Relaxed crystal structures

Ce2Co3P2N2 (I4mm), relaxed in r2SCAN+rVV10:
{"group": "I4mm", "cell": {"a": 3.795, "c": 16.599}, "sites": [["Ce", "2a", 0, 0, 0], ["Ce", "2a", 0, 0, 0.1901], ["Co", "2a", 0, 0, 0.5688], ["Co", "4b", 0, 0.5, 0.3495], ["P", "2a", 0, 0, 0.4185], ["P", "2a", 0, 0, 0.7807], ["N", "4b", 0, 0.5, 0.0933]]}

Ce2Co3P2N2 (Cmcm), relaxed in r2SCAN+rVV10:
{"group": "Cmcm", "cell": {"a": 3.869, "b": 35.302, "c": 3.866}, "sites": [["Co", "4c", 0, 0.0211, 0.25], ["Co", "4c", 0, 0.4801, 0.25], ["P", "4c", 0, 0.9475, 0.25], ["Ce", "4c", 0, 0.6028, 0.25], ["N", "4c", 0, 0.1357, 0.25], ["N", "4c", 0, 0.3644, 0.25], ["Ce", "4c", 0, 0.832, 0.25], ["P", "4c", 0, 0.72, 0.25], ["Co", "4c", 0, 0.25, 0.25]]}

CeCoPN (P4/nmm), relaxed in r2SCAN+rVV10:
{"group": "P4/nmm", "origin": 2, "cell": {"a": 3.872, "c": 8.051}, "sites": [["Ce", "2c", 0.25, 0.25, 0.1427], ["Co", "2b", 0.75, 0.25, 0.5], ["P", "2c", 0.25, 0.25, 0.6313], ["N", "2a", 0.75, 0.25, 0]]}

CeCoPN (P4/nmm), relaxed in r2SCAN+rVV10:
{"group": "P4/nmm", "origin": 2, "cell": {"a": 3.728, "c": 7.845}, "sites": [["Ce", "2c", 0.25, 0.25, 0.1704], ["Co", "2b", 0.75, 0.25, 0.5], ["P", "2c", 0.25, 0.25, 0.6452], ["N", "2c", 0.25, 0.25, 0.865]]}

Ce2Co3P2N2 (Cmcm), relaxed in r2SCAN+rVV10:
{"group": "Cmcm", "cell": {"a": 3.715, "b": 34.784, "c": 3.715}, "sites": [["Co", "4c", 0, 0.0238, 0.25], ["Co", "4c", 0, 0.4776, 0.25], ["P", "4c", 0, 0.9427, 0.25], ["Ce", "4c", 0, 0.5983, 0.25], ["N", "4c", 0, 0.893, 0.25], ["N", "4c", 0, 0.6673, 0.25], ["Ce", "4c", 0, 0.8242, 0.25], ["P", "4c", 0, 0.717, 0.25], ["Co", "4c", 0, 0.25, 0.25]]}

Ce2Co3P2N2 (P4/nmm), relaxed in r2SCAN+rVV10:
{"group": "P4/nmm", "origin": 2, "cell": {"a": 3.721, "c": 34.56}, "sites": [["Co", "2c", 0.25, 0.25, -0.0016], ["Co", "4f", 0.75, 0.25, 0.0452], ["Co", "4f", 0.75, 0.25, 0.2728], ["Co", "2b", 0.75, 0.25, 0.5], ["P", "2c", 0.25, 0.25, 0.0788], ["N", "2c", 0.25, 0.25, 0.1288], ["Ce", "2c", 0.25, 0.25, 0.1978], ["Ce", "2c", 0.25, 0.25, 0.8801], ["N", "2c", 0.25, 0.25, 0.8101], ["P", "2c", 0.25, 0.25, 0.7602], ["P", "2c", 0.25, 0.25, 0.3058], ["N", "2c", 0.25, 0.25, 0.3557], ["Ce", "2c", 0.25, 0.25, 0.4253], ["Ce", "2c", 0.25, 0.25, 0.6521], ["N", "2c", 0.25, 0.25, 0.5831], ["P", "2c", 0.25, 0.25, 0.5332]]}

Ce2Co3P2N2 (I4/mmm), relaxed in r2SCAN+rVV10:
{"group": "I4/mmm", "cell": {"a": 3.658, "c": 18.7}, "sites": [["Co", "2a", 0, 0, 0], ["Co", "4d", 0, 0.5, 0.25], ["N", "4e", 0, 0, 0.0983], ["P", "4e", 0, 0, 0.1885], ["Ce", "4e", 0, 0, 0.3932]]}

Th2Co3P2N2 (I4mm), relaxed in r2SCAN+rVV10:
{"group": "I4mm", "cell": {"a": 3.862, "c": 16.783}, "sites": [["Th", "2a", 0, 0, 0], ["Th", "2a", 0, 0, 0.1934], ["Co", "2a", 0, 0, 0.5716], ["Co", "4b", 0, 0.5, 0.3506], ["P", "2a", 0, 0, 0.4172], ["P", "2a", 0, 0, 0.7827], ["N", "4b", 0, 0.5, 0.0963]]}
